Relaxed structures: P41212 SiO2(001) on P21/m Zn3Mo2O9(10-2)

4 cells of SiO2(001) on 1 of Zn3Mo2O9(10-2), with [110] along [010]; the film is strained by +1.2% and −1.6% in the plane and −0.3% along its normal. The learned potential PET-MAD placed the film on the substrate, for up to three pairs of terminations. DFT then relaxed up to 6 Å on each side of the interface, with the rest of the substrate held and the rest of the film rigid, and the same atoms of each slab alone.

The interface (20 Mo, 178 O, 44 Si and 30 Zn atoms), relaxed in r2SCAN+rVV10:
272
Lattice="7.0909 0 0 0 13.7823 0 0 0 53.76" pbc="T T F"
O 1.777 5.531 7.192
O 0.218 9.21 7.24
O 3.32 9.203 7.243
Zn 5.314 9.259 7.676
Mo 1.769 9.637 8.037
O 1.773 11.38 8.246
O 5.312 10.93 8.624
Mo 1.773 4.695 8.656
O 0.215 3.723 8.765
O 3.33 3.72 8.774
O 5.321 7.656 8.764
O 1.771 0.929 8.876
Zn 5.32 3.902 9.228
Zn 0.089 1.559 9.355
Zn 3.451 1.567 9.355
Zn 1.773 12.884 9.459
O 5.318 2.025 9.688
O 1.767 8.939 9.655
O 3.891 13.198 9.674
O 6.745 13.189 9.672
O 1.77 5.912 9.93
Mo 5.315 12.167 9.875
O 5.317 5.36 10.446
Mo 5.319 7.129 10.432
Zn 1.772 7.539 10.997
O 1.774 11.95 11.225
O 3.887 7.732 11.281
O 6.75 7.731 11.284
O 0.32 1.89 11.439
O 3.226 1.894 11.44
O 5.315 11.388 11.452
Zn 5.317 2.002 11.667
Mo 1.772 2.423 12.316
O 1.769 4.172 12.368
O 5.318 3.554 12.844
Mo 1.773 11.228 12.816
O 5.318 0.515 12.901
O 1.773 7.424 12.97
O 0.341 10.195 13.037
O 3.205 10.195 13.037
Zn 5.318 10.486 13.176
Zn 0 8.042 13.42
Zn 3.545 8.042 13.42
Zn 1.773 5.599 13.665
O 3.886 5.89 13.803
O 6.75 5.89 13.803
O 1.773 1.787 13.94
O 5.318 8.661 13.87
Mo 5.318 4.857 14.024
O 1.773 12.531 13.997
O 5.318 11.921 14.5
Mo 5.318 13.684 14.547
Zn 1.773 0.28 15.181
O 3.886 0.472 15.434
O 6.751 0.472 15.434
O 1.773 4.674 15.371
O 5.318 4.136 15.626
O 0.34 8.337 15.562
O 3.205 8.337 15.562
Zn 5.318 8.53 15.815
Mo 1.773 8.908 16.45
O 1.773 10.671 16.497
Mo 1.773 3.953 16.972
O 5.318 10.061 17
O 1.773 0.149 17.126
O 5.318 7.023 17.057
O 0.341 2.92 17.194
O 3.205 2.92 17.194
Zn 5.318 3.211 17.332
Zn 0 0.767 17.576
Zn 3.545 0.767 17.576
Zn 1.773 12.107 17.821
O 5.318 1.386 18.026
O 3.886 12.397 17.959
O 6.75 12.397 17.959
O 1.773 8.295 18.096
O 1.773 5.256 18.153
Mo 5.318 11.364 18.18
O 5.318 4.646 18.656
Mo 5.318 6.409 18.703
Zn 1.773 6.787 19.337
O 1.773 11.181 19.527
O 3.886 6.98 19.591
O 6.751 6.98 19.591
O 0.34 1.062 19.718
O 3.205 1.062 19.718
O 5.318 10.643 19.782
Zn 5.318 1.255 19.972
Mo 1.773 1.633 20.606
O 1.773 3.396 20.653
Mo 1.773 10.46 21.129
O 5.318 2.786 21.156
O 5.318 13.53 21.213
O 1.773 6.656 21.283
O 0.341 9.427 21.35
O 3.205 9.427 21.35
Zn 5.318 9.718 21.488
Zn 0 7.275 21.733
Zn 3.545 7.275 21.733
Zn 1.773 4.832 21.977
O 3.886 5.122 22.116
O 6.75 5.122 22.116
O 5.318 7.894 22.183
O 1.773 1.02 22.252
Mo 5.315 4.085 22.344
O 1.707 11.758 22.312
O 5.305 11.201 22.784
Mo 5.233 12.952 22.865
O 2.179 3.496 23.515
Zn 1.598 13.293 23.455
O 3.733 13.502 23.634
O 0.393 8.08 23.754
O 5.348 3.353 23.934
O 3.223 7.681 23.943
O 6.585 13.596 23.856
Zn 5.329 7.938 24.092
Mo 1.807 8.401 24.768
O 5.883 6.317 24.981
O 1.984 10.166 25
O 5.057 9.561 25.089
Mo 1.961 3.288 25.241
O 0.503 2.291 25.426
O 1.599 13.194 25.409
O 1.354 4.926 25.461
O 3.407 2.024 25.589
Zn 3.421 0.091 25.677
Zn 0.067 0.4 25.849
Zn 5.277 2.685 25.782
O 4.502 12.229 25.965
O 1.526 7.712 26.334
Zn 1.37 11.432 26.297
Mo 5.028 10.62 26.462
Mo 5.464 6.001 26.644
O 3.747 6.214 26.627
O 5.66 4.245 26.813
O 5.765 1.028 26.983
O 6.677 10.811 26.986
Zn 1.859 5.81 27.126
O 2.681 3.863 27.297
O 5.686 7.773 27.523
O 3.757 10.029 27.671
O 2.035 12.056 27.927
O 0.165 5.992 28.065
Si 5.82 1.47 28.57
Si 3.454 3.665 28.696
Si 6.685 7.361 28.739
Si 3.012 11.107 28.721
O 4.563 2.477 28.77
O 0.207 2.07 28.905
O 4.204 5.071 29.131
O 0.667 8.48 29.154
O 4.324 11.881 29.253
O 5.673 0.246 29.62
O 2.32 3.41 29.833
O 2.331 10.313 29.945
O 5.794 6.997 30.049
Si 0.94 2.683 30.227
Si 4.653 13.014 30.343
Si 4.55 6.03 30.4
Si 1.039 9.463 30.385
O 3.258 6.94 30.741
O 3.321 0.036 30.763
O 6.949 3.713 30.846
O 6.865 10.386 30.77
O 1.325 1.609 31.382
O 5.258 12.261 31.64
O 4.938 5.167 31.707
O 1.45 8.618 31.694
Si 2.358 0.512 31.968
Si 2.403 7.372 32.045
Si 5.987 10.868 32.045
Si 5.962 3.977 32.092
O 5.064 2.692 32.46
O 1.443 6.146 32.458
O 4.958 9.695 32.488
O 1.444 13.063 32.471
O 3.268 1.008 33.221
O 3.364 7.754 33.283
O 6.914 11.181 33.325
O 6.845 4.354 33.382
Si 4.571 1.832 33.738
Si 1.025 5.277 33.738
Si 4.571 8.723 33.738
Si 1.025 12.168 33.738
O 5.814 0.904 34.177
O 2.269 4.349 34.177
O 5.814 7.795 34.177
O 2.269 11.241 34.177
O 4.137 2.724 35.01
O 0.591 6.17 35.01
O 4.137 9.615 35.01
O 0.591 13.061 35.01
Si 6.729 0.505 35.446
Si 3.183 3.95 35.446
Si 6.729 7.396 35.446
Si 3.183 10.842 35.446
O 0.578 1.738 35.888
O 4.123 5.184 35.888
O 0.578 8.629 35.888
O 4.123 12.075 35.888
O 5.809 0.105 36.71
O 2.264 3.55 36.71
O 5.809 6.996 36.71
O 2.264 10.441 36.71
Si 1.015 2.634 37.156
Si 4.561 6.079 37.156
Si 1.015 9.525 37.156
Si 4.561 12.97 37.156
O 3.318 0.117 37.596
O 6.863 3.562 37.596
O 3.318 7.008 37.596
O 6.863 10.453 37.596
O 1.449 1.742 38.429
O 4.995 5.187 38.429
O 1.449 8.633 38.429
O 4.995 12.078 38.429
Si 2.402 0.515 38.865
Si 5.948 3.961 38.865
Si 2.402 7.406 38.865
Si 5.948 10.852 38.865
O 5.006 2.729 39.307
O 1.46 6.175 39.307
O 5.006 9.621 39.307
O 1.46 13.066 39.307
O 3.323 0.915 40.128
O 6.868 4.361 40.128
O 3.323 7.806 40.128
O 6.868 11.252 40.128
Si 4.571 1.832 40.575
Si 1.025 5.277 40.575
Si 4.571 8.723 40.575
Si 1.025 12.168 40.575
O 5.814 0.904 41.014
O 2.269 4.349 41.014
O 5.814 7.795 41.014
O 2.269 11.241 41.014
O 4.137 2.723 41.85
O 0.592 6.169 41.85
O 4.137 9.614 41.85
O 0.592 13.06 41.85
Si 6.729 0.506 42.281
Si 3.184 3.951 42.281
Si 6.729 7.397 42.281
Si 3.184 10.843 42.281
O 0.567 1.739 42.738
O 4.113 5.185 42.738
O 0.567 8.631 42.738
O 4.113 12.076 42.738
O 5.81 0.098 43.542
O 2.264 3.543 43.542
O 5.81 6.989 43.542
O 2.264 10.435 43.542
Si 1.018 2.623 44.006
Si 4.564 6.069 44.006
Si 1.018 9.515 44.006
Si 4.564 12.96 44.006
O 3.299 0.07 44.47
O 6.845 3.515 44.47
O 3.299 6.961 44.47
O 6.845 10.406 44.47
O 1.536 1.737 45.259
O 5.082 5.183 45.259
O 1.536 8.628 45.259
O 5.082 12.074 45.259
Si 3.026 1.22 45.569
Si 6.572 4.665 45.569
Si 3.026 8.111 45.569
Si 6.572 11.556 45.569
O 4.051 1.774 46.528
O 0.505 5.22 46.528
O 4.051 8.665 46.528
O 0.505 12.111 46.528

The strained slab of P41212 SiO2(001) alone (88 O and 44 Si atoms), relaxed in r2SCAN+rVV10:
132
Lattice="7.0909 0 0 0 13.7823 0 0 0 33.6" pbc="T T F"
O 2.839 3.398 7.204
O 2.823 10.307 7.203
Si 3.432 3.622 8.577
Si 3.426 10.517 8.574
O 4.704 2.512 8.983
O 4.185 5.026 9.026
O 4.698 9.399 8.963
O 4.186 11.915 9.031
O 0.322 1.914 9.104
O 0.318 8.808 9.098
Si 5.88 1.559 9.22
Si 5.875 8.452 9.211
O 5.665 0.106 9.765
O 5.662 7 9.761
O 2.429 3.43 9.912
O 2.429 10.315 9.912
Si 1.094 2.709 10.335
Si 4.474 5.968 10.257
Si 1.09 9.598 10.333
Si 4.475 12.858 10.26
O 3.243 0.017 10.712
O 3.243 6.908 10.712
O 6.979 3.663 10.861
O 6.976 10.554 10.858
O 1.39 1.675 11.546
O 1.384 8.563 11.542
O 5.023 5.22 11.586
O 5.023 12.111 11.591
Si 2.375 0.481 11.987
Si 2.373 7.372 11.986
Si 5.958 3.997 12.066
Si 5.958 10.888 12.066
O 5.026 2.73 12.457
O 1.43 6.154 12.459
O 5.027 9.621 12.456
O 1.429 13.045 12.459
O 3.317 0.924 13.229
O 3.315 7.818 13.228
O 6.818 4.372 13.373
O 6.819 11.262 13.373
Si 4.556 1.833 13.733
Si 1.01 5.279 13.733
Si 4.556 8.724 13.733
Si 1.01 12.17 13.733
O 5.799 0.905 14.172
O 2.254 4.351 14.172
O 5.799 7.796 14.172
O 2.254 11.242 14.172
O 4.122 2.725 15.005
O 0.576 6.171 15.005
O 4.122 9.617 15.005
O 0.576 13.062 15.005
Si 6.714 0.506 15.44
Si 3.168 3.952 15.44
Si 6.714 7.397 15.44
Si 3.168 10.843 15.44
O 0.563 1.739 15.882
O 4.108 5.185 15.882
O 0.563 8.63 15.882
O 4.108 12.076 15.882
O 5.794 0.106 16.704
O 2.248 3.551 16.704
O 5.794 6.997 16.704
O 2.248 10.443 16.704
Si 1 2.635 17.151
Si 4.546 6.08 17.151
Si 1 9.526 17.151
Si 4.546 12.971 17.151
O 3.302 0.118 17.591
O 6.848 3.563 17.591
O 3.302 7.009 17.591
O 6.848 10.454 17.591
O 1.434 1.743 18.424
O 4.98 5.189 18.424
O 1.434 8.634 18.424
O 4.98 12.08 18.424
Si 2.387 0.516 18.859
Si 5.932 3.962 18.859
Si 2.387 7.407 18.859
Si 5.932 10.853 18.859
O 4.99 2.731 19.301
O 1.445 6.176 19.301
O 4.99 9.622 19.301
O 1.445 13.067 19.301
O 3.307 0.916 20.123
O 6.853 4.362 20.123
O 3.307 7.808 20.123
O 6.853 11.253 20.123
Si 4.556 1.833 20.569
Si 1.01 5.279 20.569
Si 4.556 8.724 20.569
Si 1.01 12.17 20.569
O 5.799 0.905 21.008
O 2.254 4.351 21.008
O 5.799 7.796 21.008
O 2.254 11.242 21.008
O 4.122 2.724 21.844
O 0.576 6.17 21.844
O 4.122 9.615 21.844
O 0.576 13.061 21.844
Si 6.714 0.507 22.275
Si 3.169 3.953 22.275
Si 6.714 7.398 22.275
Si 3.169 10.844 22.275
O 0.552 1.741 22.733
O 4.098 5.186 22.733
O 0.552 8.632 22.733
O 4.098 12.077 22.733
O 5.794 0.099 23.536
O 2.249 3.545 23.536
O 5.794 6.99 23.536
O 2.249 10.436 23.536
Si 1.003 2.625 24.001
Si 4.548 6.07 24.001
Si 1.003 9.516 24.001
Si 4.548 12.961 24.001
O 3.284 0.071 24.464
O 6.83 3.517 24.464
O 3.284 6.962 24.464
O 6.83 10.408 24.464
O 1.521 1.738 25.253
O 5.066 5.184 25.253
O 1.521 8.629 25.253
O 5.066 12.075 25.253
Si 3.011 1.221 25.563
Si 6.557 4.666 25.563
Si 3.011 8.112 25.563
Si 6.557 11.558 25.563
O 4.035 1.775 26.523
O 0.49 5.221 26.523
O 4.035 8.666 26.523
O 0.49 12.112 26.523

The interface (20 Mo, 178 O, 44 Si and 30 Zn atoms), relaxed in r2SCAN+rVV10:
272
Lattice="7.0909 0 0 0 13.7823 0 0 0 51.84" pbc="T T F"
O 1.777 5.531 6.503
O 0.218 9.21 6.55
O 3.32 9.203 6.554
Zn 5.314 9.259 6.987
Mo 1.769 9.637 7.348
O 1.773 11.38 7.557
O 5.312 10.93 7.935
Mo 1.773 4.695 7.967
O 0.215 3.723 8.075
O 3.33 3.72 8.084
O 5.321 7.656 8.074
O 1.771 0.929 8.187
Zn 5.32 3.902 8.539
Zn 0.089 1.559 8.665
Zn 3.451 1.567 8.666
Zn 1.773 12.884 8.77
O 5.318 2.025 8.998
O 1.767 8.939 8.966
O 3.891 13.198 8.985
O 6.745 13.189 8.982
O 1.77 5.912 9.24
Mo 5.315 12.167 9.185
Mo 5.319 7.129 9.743
O 5.317 5.36 9.756
Zn 1.772 7.539 10.307
O 1.774 11.95 10.536
O 3.887 7.732 10.591
O 6.75 7.731 10.594
O 0.32 1.89 10.75
O 3.226 1.894 10.751
O 5.315 11.388 10.763
Zn 5.317 2.002 10.978
Mo 1.772 2.423 11.626
O 1.769 4.172 11.678
Mo 1.773 11.228 12.127
O 5.318 0.515 12.211
O 5.318 3.554 12.154
O 1.773 7.424 12.281
O 0.341 10.195 12.348
O 3.205 10.195 12.348
Zn 5.318 10.486 12.486
Zn 0 8.042 12.731
Zn 3.545 8.042 12.731
Zn 1.773 5.599 12.975
O 3.886 5.89 13.114
O 6.75 5.89 13.114
O 5.318 8.661 13.181
O 1.773 1.787 13.25
Mo 5.318 4.857 13.335
O 1.773 12.531 13.307
O 5.318 11.921 13.81
Mo 5.318 13.684 13.858
Zn 1.773 0.28 14.492
O 3.886 0.472 14.745
O 6.751 0.472 14.745
O 1.773 4.674 14.681
O 5.318 4.136 14.936
O 0.34 8.337 14.873
O 3.205 8.337 14.873
Zn 5.318 8.53 15.126
Mo 1.773 8.908 15.76
O 1.773 10.671 15.807
Mo 1.773 3.953 16.283
O 5.318 10.061 16.31
O 1.773 0.149 16.437
O 5.318 7.023 16.367
O 0.341 2.92 16.504
O 3.205 2.92 16.504
Zn 5.318 3.211 16.642
Zn 0 0.767 16.887
Zn 3.545 0.767 16.887
Zn 1.773 12.107 17.131
O 5.318 1.386 17.337
O 3.886 12.397 17.27
O 6.75 12.397 17.27
O 1.773 8.295 17.407
O 1.773 5.256 17.464
Mo 5.318 11.364 17.491
O 5.318 4.646 17.966
Mo 5.318 6.409 18.014
Zn 1.773 6.787 18.648
O 1.773 11.181 18.838
O 3.886 6.98 18.901
O 6.751 6.98 18.901
O 0.34 1.062 19.029
O 3.205 1.062 19.029
O 5.318 10.643 19.092
Zn 5.318 1.255 19.282
Mo 1.773 1.633 19.916
O 1.773 3.396 19.964
Mo 1.773 10.46 20.439
O 5.318 2.786 20.466
O 5.318 13.53 20.523
O 1.773 6.656 20.593
O 0.341 9.427 20.66
O 3.205 9.427 20.66
Zn 5.318 9.718 20.799
Zn 0 7.275 21.043
Zn 3.545 7.275 21.043
Zn 1.773 4.832 21.288
O 3.886 5.122 21.426
O 6.75 5.122 21.426
O 5.318 7.894 21.493
O 1.773 1.02 21.563
O 1.765 11.822 21.552
Mo 5.316 4.076 21.675
O 5.422 11.162 22.102
Mo 5.326 12.91 22.158
Zn 1.785 13.287 22.809
O 3.104 7.667 22.981
O 6.747 13.578 22.987
O 3.892 13.365 23.136
O 5.32 3.363 23.236
O 1.737 3.98 23.324
O 0.302 7.848 23.422
Zn 5.326 7.996 23.392
O 1.981 10.144 23.787
Mo 1.887 8.406 24.002
O 5.187 6.135 24.117
O 3.053 1.841 24.642
O 4.891 9.345 24.627
Mo 1.714 2.919 24.706
O 0.19 1.968 24.813
O 1.665 13.187 24.779
Zn 6.87 13.705 25.019
O 6.37 11.791 25.204
Zn 3.542 13.629 25.184
Zn 1.59 11.346 25.344
O 2.371 7.852 25.621
Mo 5.755 5.797 25.712
O 0.401 5.862 25.701
Mo 5.102 10.665 25.787
O 3.603 11.669 25.843
O 5.16 4.184 26.134
O 5.173 0.411 26.158
Zn 5.944 2.491 26.238
O 1.725 3.675 26.381
O 0.906 9.977 26.4
O 5.177 7.284 26.67
Zn 1.963 6.575 26.851
O 5.338 10.02 27.354
Si 5.617 0.398 27.797
O 6.556 1.686 27.833
O 2.842 5.405 27.93
Si 1.079 9.582 27.913
Si 2.166 3.961 27.965
Si 5.846 7.441 28.167
O 0.137 8.259 28.234
O 6.362 12.78 28.156
O 6.359 5.889 28.341
O 2.595 9.045 28.269
O 3.086 2.704 28.369
O 4.32 0.48 28.78
O 0.878 3.946 28.945
O 0.813 10.787 28.963
O 4.711 7.749 29.237
Si 6.779 11.844 29.418
Si 3.327 1.545 29.482
Si 6.826 4.901 29.548
Si 3.276 8.409 29.588
O 2.003 0.749 29.928
O 5.564 4.038 30.013
O 5.518 11.012 29.971
O 2.209 7.332 30.131
O 0.255 12.744 30.638
O 3.892 2.249 30.827
O 0.241 5.78 30.805
O 3.581 9.417 30.798
Si 1.129 0.205 31.176
Si 4.64 10.551 31.225
Si 4.673 3.589 31.275
Si 1.149 7.021 31.3
O 0.125 1.37 31.685
O 3.657 4.783 31.693
O 0.182 8.257 31.689
O 3.719 11.774 31.685
O 2.033 13.546 32.45
O 5.566 10.07 32.463
O 5.59 3.254 32.556
O 1.989 6.639 32.616
Si 6.813 2.281 32.955
Si 3.268 5.727 32.955
Si 6.813 9.172 32.955
Si 3.268 12.618 32.955
O 0.966 3.209 33.394
O 4.511 6.655 33.394
O 0.966 10.1 33.394
O 4.511 13.546 33.394
O 6.379 1.389 34.227
O 2.834 4.834 34.227
O 6.379 8.28 34.227
O 2.834 11.725 34.227
Si 5.426 0.163 34.663
Si 1.88 3.608 34.663
Si 5.426 7.054 34.663
Si 1.88 10.499 34.663
O 2.82 2.375 35.104
O 6.366 5.821 35.104
O 2.82 9.266 35.104
O 6.366 12.712 35.104
O 4.506 0.563 35.926
O 0.96 4.008 35.926
O 4.506 7.454 35.926
O 0.96 10.899 35.926
Si 3.258 1.479 36.373
Si 6.803 4.925 36.373
Si 3.258 8.37 36.373
Si 6.803 11.816 36.373
O 2.014 0.551 36.813
O 5.56 3.996 36.813
O 2.014 7.442 36.813
O 5.56 10.887 36.813
O 3.692 2.371 37.646
O 0.146 5.817 37.646
O 3.692 9.262 37.646
O 0.146 12.708 37.646
Si 1.099 0.152 38.081
Si 4.644 3.598 38.081
Si 1.099 7.043 38.081
Si 4.644 10.489 38.081
O 0.157 1.383 38.523
O 3.703 4.829 38.523
O 0.157 8.275 38.523
O 3.703 11.72 38.523
O 5.565 3.198 39.345
O 2.019 6.643 39.345
O 5.565 10.089 39.345
O 2.019 13.534 39.345
Si 6.813 2.281 39.791
Si 3.268 5.727 39.791
Si 6.813 9.172 39.791
Si 3.268 12.618 39.791
O 0.966 3.209 40.23
O 4.511 6.655 40.23
O 0.966 10.1 40.23
O 4.511 13.546 40.23
O 6.397 1.378 41.066
O 2.851 4.824 41.066
O 6.397 8.269 41.066
O 2.851 11.715 41.066
Si 5.433 0.154 41.493
Si 1.888 3.6 41.493
Si 5.433 7.045 41.493
Si 1.888 10.491 41.493
O 2.815 2.349 41.918
O 6.361 5.794 41.918
O 2.815 9.24 41.918
O 6.361 12.685 41.918
O 4.539 0.577 42.768
O 0.993 4.022 42.768
O 4.539 7.468 42.768
O 0.993 10.913 42.768
Si 3.284 1.483 43.206
Si 6.829 4.928 43.206
Si 3.284 8.374 43.206
Si 6.829 11.82 43.206
O 2.075 0.516 43.669
O 5.62 3.961 43.669
O 2.075 7.407 43.669
O 5.62 10.853 43.669
O 3.661 2.483 44.42
O 0.116 5.929 44.42
O 3.661 9.375 44.42
O 0.116 12.82 44.42
Si 0.759 0.494 44.589
Si 4.304 3.94 44.589
Si 0.759 7.385 44.589
Si 4.304 10.831 44.589
O 0.153 1.668 45.325
O 3.699 5.114 45.325
O 0.153 8.559 45.325
O 3.699 12.005 45.325

The strained slab of P41212 SiO2(001) alone (88 O and 44 Si atoms), relaxed in r2SCAN+rVV10:
132
Lattice="7.0909 0 0 0 13.7823 0 0 0 32" pbc="T T F"
O 0.823 3.646 6.633
O 0.779 10.504 6.64
Si 1.08 2.998 7.978
Si 1.064 9.877 7.989
O 2.502 2.234 8.349
O 6.97 1.791 8.372
O 6.971 8.664 8.411
O 2.496 9.128 8.35
Si 6.017 0.617 8.619
O 6.524 6.012 8.603
Si 6.008 7.492 8.623
O 6.541 12.923 8.612
O 4.513 0.753 9.028
O 4.501 7.633 9.018
O 0.933 3.924 9.364
O 0.93 10.819 9.365
Si 3.163 1.52 9.596
Si 3.161 8.41 9.593
Si 6.87 4.918 9.785
Si 6.872 11.817 9.788
O 5.509 4.128 10.133
O 5.504 11.036 10.131
O 2.131 0.441 10.223
O 2.131 7.333 10.225
O 3.683 2.415 10.84
O 3.692 9.305 10.832
O 0.196 5.793 11.084
O 0.202 12.682 11.093
Si 4.619 3.615 11.37
Si 4.62 10.509 11.366
Si 1.161 0.14 11.477
Si 1.158 7.03 11.475
O 0.19 1.381 11.848
O 3.659 4.815 11.863
O 0.189 8.27 11.85
O 3.655 11.702 11.864
O 5.551 3.15 12.616
O 5.554 10.044 12.611
O 2.029 6.679 12.777
O 2.033 13.577 12.779
Si 6.814 2.272 13.129
Si 3.269 5.717 13.129
Si 6.814 9.163 13.129
Si 3.269 12.608 13.129
O 0.967 3.2 13.568
O 4.513 6.645 13.568
O 0.967 10.091 13.568
O 4.513 13.536 13.568
O 6.38 1.379 14.401
O 2.835 4.825 14.401
O 6.38 8.27 14.401
O 2.835 11.716 14.401
Si 5.427 0.153 14.836
Si 1.882 3.599 14.836
Si 5.427 7.044 14.836
Si 1.882 10.49 14.836
O 2.822 2.366 15.278
O 6.367 5.811 15.278
O 2.822 9.257 15.278
O 6.367 12.702 15.278
O 4.507 0.553 16.1
O 0.962 3.999 16.1
O 4.507 7.444 16.1
O 0.962 10.89 16.1
Si 3.259 1.47 16.547
Si 6.804 4.915 16.547
Si 3.259 8.361 16.547
Si 6.804 11.807 16.547
O 2.016 0.541 16.987
O 5.561 3.987 16.987
O 2.016 7.432 16.987
O 5.561 10.878 16.987
O 3.693 2.362 17.82
O 0.148 5.807 17.82
O 3.693 9.253 17.82
O 0.148 12.698 17.82
Si 1.1 0.143 18.255
Si 4.646 3.588 18.255
Si 1.1 7.034 18.255
Si 4.646 10.479 18.255
O 0.158 1.374 18.697
O 3.704 4.82 18.697
O 0.158 8.265 18.697
O 3.704 11.711 18.697
O 5.566 3.188 19.519
O 2.021 6.634 19.519
O 5.566 10.079 19.519
O 2.021 13.525 19.519
Si 6.814 2.272 19.965
Si 3.269 5.717 19.965
Si 6.814 9.163 19.965
Si 3.269 12.608 19.965
O 0.967 3.2 20.404
O 4.513 6.645 20.404
O 0.967 10.091 20.404
O 4.513 13.536 20.404
O 6.398 1.369 21.239
O 2.852 4.814 21.239
O 6.398 8.26 21.239
O 2.852 11.705 21.239
Si 5.435 0.145 21.667
Si 1.889 3.59 21.667
Si 5.435 7.036 21.667
Si 1.889 10.481 21.667
O 2.817 2.339 22.091
O 6.362 5.785 22.091
O 2.817 9.23 22.091
O 6.362 12.676 22.091
O 4.54 0.567 22.942
O 0.995 4.013 22.942
O 4.54 7.458 22.942
O 0.995 10.904 22.942
Si 3.285 1.473 23.38
Si 6.831 4.919 23.38
Si 3.285 8.365 23.38
Si 6.831 11.81 23.38
O 2.076 0.506 23.843
O 5.621 3.952 23.843
O 2.076 7.397 23.843
O 5.621 10.843 23.843
O 3.662 2.474 24.594
O 0.117 5.92 24.594
O 3.662 9.365 24.594
O 0.117 12.811 24.594
Si 0.76 0.485 24.762
Si 4.306 3.93 24.762
Si 0.76 7.376 24.762
Si 4.306 10.822 24.762
O 0.155 1.659 25.499
O 3.7 5.104 25.499
O 0.155 8.55 25.499
O 3.7 11.995 25.499
